Relaxed structures: Fm-3m CaF2(111) on P4/nmm SrTiN2(001)

6 cells of CaF2(111) on 5 of SrTiN2(001), with [10-1] along [100]; the film is strained by +1.0% and −2.8% in the plane and +1.1% along its normal. The learned potential PET-MAD placed the film on the substrate, for up to three pairs of terminations. DFT then relaxed up to 6 Å on each side of the interface, with the rest of the substrate held and the rest of the film rigid, and the same atoms of each slab alone.

The interface (36 Ca, 72 F, 60 N, 30 Sr and 30 Ti atoms), relaxed in r2SCAN+rVV10:
228
Lattice="3.877 0 0 0 19.3852 0 0 0 53.76" pbc="T T F"
Sr 0.007 1.942 6.503
Sr 0.007 5.819 6.503
Sr 0.007 9.696 6.503
Sr 0.007 13.573 6.503
Sr 0.007 17.45 6.503
N 1.942 0 6.66
N 1.942 3.877 6.66
N 1.942 7.754 6.66
N 1.942 11.631 6.66
N 1.942 15.508 6.66
Ti 1.94 0.003 8.475
Ti 1.94 3.88 8.475
Ti 1.94 7.757 8.475
Ti 1.94 11.634 8.475
Ti 1.94 15.511 8.475
N 3.875 0.002 9.135
N 1.935 1.941 9.137
N 3.875 3.879 9.135
N 1.935 5.818 9.137
N 3.875 7.756 9.135
N 1.935 9.695 9.137
N 3.875 11.633 9.135
N 1.935 13.572 9.137
N 3.875 15.51 9.135
N 1.935 17.449 9.137
Ti 0 1.94 9.793
Ti 0 5.817 9.793
Ti 0 9.694 9.793
Ti 0 13.571 9.793
Ti 0 17.448 9.793
N 0 1.939 11.621
N 0 5.816 11.621
N 0 9.693 11.621
N 0 13.57 11.621
N 0 17.447 11.621
Sr 1.939 0 11.728
Sr 1.939 3.877 11.728
Sr 1.939 7.754 11.728
Sr 1.939 11.631 11.728
Sr 1.939 15.508 11.728
Sr 0 1.939 14.217
Sr 0 5.816 14.217
Sr 0 9.693 14.217
Sr 0 13.57 14.217
Sr 0 17.447 14.217
N 1.939 0 14.324
N 1.939 3.877 14.324
N 1.939 7.754 14.324
N 1.939 11.631 14.324
N 1.939 15.508 14.324
Ti 1.939 0 16.152
Ti 1.939 3.877 16.152
Ti 1.939 7.754 16.152
Ti 1.939 11.631 16.152
Ti 1.939 15.508 16.152
N 0 0 16.819
N 1.939 1.939 16.819
N 0 3.877 16.819
N 1.939 5.816 16.819
N 0 7.754 16.819
N 1.939 9.693 16.819
N 0 11.631 16.819
N 1.939 13.57 16.819
N 0 15.508 16.819
N 1.939 17.447 16.819
Ti 0 1.939 17.485
Ti 0 5.816 17.485
Ti 0 9.693 17.485
Ti 0 13.57 17.485
Ti 0 17.447 17.485
N 0 1.939 19.313
N 0 5.816 19.313
N 0 9.693 19.313
N 0 13.57 19.313
N 0 17.447 19.313
Sr 1.939 0 19.42
Sr 1.939 3.877 19.42
Sr 1.939 7.754 19.42
Sr 1.939 11.631 19.42
Sr 1.939 15.508 19.42
Sr 0 1.939 21.91
Sr 0 5.816 21.91
Sr 0 9.693 21.91
Sr 0 13.57 21.91
Sr 0 17.447 21.91
N 1.939 0 22.016
N 1.939 3.877 22.016
N 1.939 7.754 22.016
N 1.939 11.631 22.016
N 1.939 15.508 22.016
Ti 1.942 -0.002 23.836
Ti 1.933 3.873 23.837
Ti 1.939 7.757 23.84
Ti 1.935 11.635 23.842
Ti 1.936 15.511 23.838
N 0.006 -0.002 24.495
N 1.935 1.929 24.525
N 3.867 3.861 24.502
N 1.934 5.805 24.495
N 0.003 7.75 24.516
N 1.935 9.697 24.485
N 3.872 11.645 24.515
N 1.931 13.584 24.508
N 3.872 15.523 24.504
N 1.944 17.453 24.527
Ti 3.869 1.928 25.177
Ti 3.87 5.806 25.165
Ti 3.876 9.701 25.175
Ti 3.859 13.585 25.181
Ti 0.016 17.454 25.18
N 3.84 1.905 26.999
N 3.863 5.776 26.976
N 0.039 9.704 26.981
N 3.8 13.617 26.995
N 0.068 17.468 27.003
Sr 1.852 0.01 27.057
Sr 2.056 3.848 27.072
Sr 1.808 7.72 27.125
Sr 1.925 11.673 27.143
Sr 2.006 15.557 27.079
F 1.15 0.206 29.495
F 2.8 3.622 29.539
F 2.747 16.149 29.49
F 1.132 6.871 29.646
F 1.192 12.847 29.59
F 2.851 9.893 29.83
Ca 3.043 1.359 30.231
Ca 0.879 17.372 30.207
Ca 3.03 14.047 30.329
Ca 0.922 4.645 30.407
Ca 3.009 7.791 30.588
Ca 0.957 10.879 30.604
F 2.947 18.485 31.038
F 1.001 2.424 31.096
F 0.97 15.178 31.112
F 2.926 5.629 31.262
F 2.98 12.007 31.338
F 1.018 8.767 31.401
F 2.946 1.313 32.639
F 0.994 17.455 32.633
F 2.932 14.246 32.741
F 0.989 4.544 32.752
F 2.953 7.758 32.889
F 1.014 10.997 32.888
Ca 1.005 2.355 33.505
Ca 0.998 15.316 33.507
Ca 2.933 18.524 33.458
Ca 2.933 5.582 33.609
Ca 2.943 12.104 33.625
Ca 1.013 8.833 33.671
F 1 0.203 34.306
F 2.938 3.406 34.347
F 2.936 16.395 34.33
F 1.001 6.638 34.403
F 2.948 9.912 34.415
F 1 13.175 34.383
F 1 2.414 35.931
F 2.938 5.645 35.931
F 1 8.876 35.931
F 2.938 12.107 35.931
F 1 15.338 35.931
F 2.938 18.569 35.931
Ca 0.999 0.244 36.734
Ca 2.938 3.475 36.734
Ca 0.999 6.706 36.734
Ca 2.938 9.937 36.734
Ca 0.999 13.168 36.734
Ca 2.938 16.398 36.734
F 2.938 1.305 37.535
F 1 4.536 37.535
F 2.938 7.767 37.535
F 1 10.998 37.535
F 2.938 14.229 37.535
F 1 17.459 37.535
F 1 0.26 39.097
F 2.938 3.491 39.097
F 1 6.722 39.097
F 2.938 9.953 39.097
F 1 13.184 39.097
F 2.938 16.415 39.097
Ca 2.938 1.321 39.9
Ca 0.999 4.552 39.9
Ca 2.938 7.783 39.9
Ca 0.999 11.014 39.9
Ca 2.938 14.245 39.9
Ca 0.999 17.475 39.9
F 1 2.382 40.701
F 2.938 5.613 40.701
F 1 8.844 40.701
F 2.938 12.075 40.701
F 1 15.306 40.701
F 2.938 18.537 40.701
F 2.939 1.36 42.265
F 1 4.591 42.265
F 2.939 7.821 42.265
F 1 11.052 42.265
F 2.939 14.283 42.265
F 1 17.514 42.265
Ca 0.997 2.426 43.073
Ca 2.935 5.656 43.073
Ca 0.997 8.887 43.073
Ca 2.935 12.118 43.073
Ca 0.997 15.349 43.073
Ca 2.935 18.58 43.073
F 1 0.259 43.871
F 2.939 3.49 43.871
F 1 6.721 43.871
F 2.939 9.952 43.871
F 1 13.182 43.871
F 2.939 16.413 43.871
F 1.006 2.463 45.412
F 2.944 5.694 45.412
F 1.006 8.924 45.412
F 2.944 12.155 45.412
F 1.006 15.386 45.412
F 2.944 18.617 45.412
Ca 1.004 0.294 46.22
Ca 2.942 3.525 46.22
Ca 1.004 6.756 46.22
Ca 2.942 9.987 46.22
Ca 1.004 13.218 46.22
Ca 2.942 16.448 46.22
F 2.944 1.373 47.048
F 1.006 4.604 47.048
F 2.944 7.835 47.048
F 1.006 11.065 47.048
F 2.944 14.296 47.048
F 1.006 17.527 47.048

The strained slab of Fm-3m CaF2(111) alone (36 Ca and 72 F atoms), relaxed in r2SCAN+rVV10:
108
Lattice="3.877 0 0 0 19.3852 0 0 0 30.72" pbc="T T F"
F 0.984 0.192 6.653
F 2.923 3.423 6.653
F 0.984 6.653 6.653
F 2.922 9.885 6.653
F 0.984 13.115 6.653
F 2.922 16.346 6.653
Ca 2.922 1.269 7.468
Ca 0.983 4.5 7.468
Ca 2.922 7.731 7.467
Ca 0.983 10.962 7.468
Ca 2.921 14.192 7.468
Ca 0.983 17.423 7.468
F 0.984 2.333 8.272
F 2.923 5.564 8.272
F 0.984 8.795 8.271
F 2.922 12.026 8.272
F 0.983 15.257 8.272
F 2.922 18.488 8.272
F 2.921 1.305 9.812
F 0.983 4.535 9.812
F 2.921 7.766 9.812
F 0.983 10.997 9.812
F 2.921 14.228 9.812
F 0.982 17.459 9.812
Ca 0.983 2.371 10.615
Ca 2.921 5.602 10.615
Ca 0.982 8.833 10.615
Ca 2.92 12.064 10.615
Ca 0.982 15.295 10.615
Ca 2.921 18.526 10.615
F 0.982 0.207 11.415
F 2.921 3.438 11.415
F 0.982 6.669 11.414
F 2.921 9.9 11.415
F 0.982 13.131 11.414
F 2.92 16.361 11.415
F 0.981 2.412 12.974
F 2.919 5.643 12.974
F 0.981 8.873 12.974
F 2.919 12.104 12.974
F 0.981 15.335 12.974
F 2.919 18.566 12.974
Ca 0.98 0.242 13.776
Ca 2.919 3.473 13.776
Ca 0.98 6.703 13.776
Ca 2.919 9.934 13.776
Ca 0.98 13.165 13.776
Ca 2.919 16.396 13.776
F 2.919 1.303 14.577
F 0.98 4.534 14.577
F 2.919 7.764 14.577
F 0.98 10.995 14.577
F 2.919 14.226 14.577
F 0.98 17.457 14.577
F 0.981 0.258 16.14
F 2.919 3.489 16.14
F 0.981 6.72 16.14
F 2.919 9.95 16.14
F 0.981 13.181 16.14
F 2.919 16.412 16.14
Ca 2.919 1.319 16.942
Ca 0.98 4.549 16.942
Ca 2.919 7.78 16.942
Ca 0.98 11.011 16.942
Ca 2.919 14.242 16.942
Ca 0.98 17.473 16.942
F 0.98 2.38 17.743
F 2.919 5.611 17.743
F 0.98 8.841 17.743
F 2.919 12.072 17.743
F 0.98 15.303 17.743
F 2.919 18.534 17.743
F 2.92 1.357 19.308
F 0.981 4.588 19.308
F 2.92 7.819 19.308
F 0.981 11.05 19.308
F 2.92 14.281 19.308
F 0.981 17.512 19.308
Ca 0.978 2.423 20.115
Ca 2.916 5.654 20.115
Ca 0.978 8.885 20.115
Ca 2.916 12.116 20.115
Ca 0.978 15.346 20.115
Ca 2.916 18.577 20.115
F 0.981 0.257 20.914
F 2.92 3.488 20.914
F 0.981 6.718 20.914
F 2.92 9.949 20.914
F 0.981 13.18 20.914
F 2.92 16.411 20.914
F 0.986 2.46 22.455
F 2.925 5.691 22.455
F 0.986 8.922 22.455
F 2.925 12.153 22.455
F 0.986 15.384 22.455
F 2.925 18.614 22.455
Ca 0.985 0.292 23.262
Ca 2.923 3.523 23.262
Ca 0.985 6.753 23.262
Ca 2.923 9.984 23.262
Ca 0.985 13.215 23.262
Ca 2.923 16.446 23.262
F 2.925 1.37 24.09
F 0.987 4.601 24.09
F 2.925 7.832 24.09
F 0.987 11.063 24.09
F 2.925 14.294 24.09
F 0.987 17.525 24.09
